Relaxed crystal structures

Sr2GeO4 (Pna21), relaxed in HSE06:
{"group": "Pna2_1", "cell": {"a": 14.322, "b": 5.894, "c": 9.948}, "sites": [["Sr", "4a", 0.043, 0.222, 0], ["Sr", "4a", 0.1194, 0.204, 0.3648], ["Sr", "4a", 0.1295, 0.7289, 0.7711], ["Sr", "4a", 0.2047, 0.7089, 0.1385], ["Ge", "4a", 0.0211, 0.2731, 0.6529], ["Ge", "4a", 0.236, 0.7184, 0.4838], ["O", "4a", 0.007, 0.0498, 0.7661], ["O", "4a", 0.028, 0.4758, 0.22], ["O", "4a", 0.0436, 0.7889, 0.0062], ["O", "4a", 0.1246, 0.8214, 0.5182], ["O", "4a", 0.136, 0.3303, 0.6093], ["O", "4a", 0.2021, 0.1403, 0.1317], ["O", "4a", 0.2022, 0.4624, 0.9294], ["O", "4a", 0.2456, 0.5091, 0.3592]]}
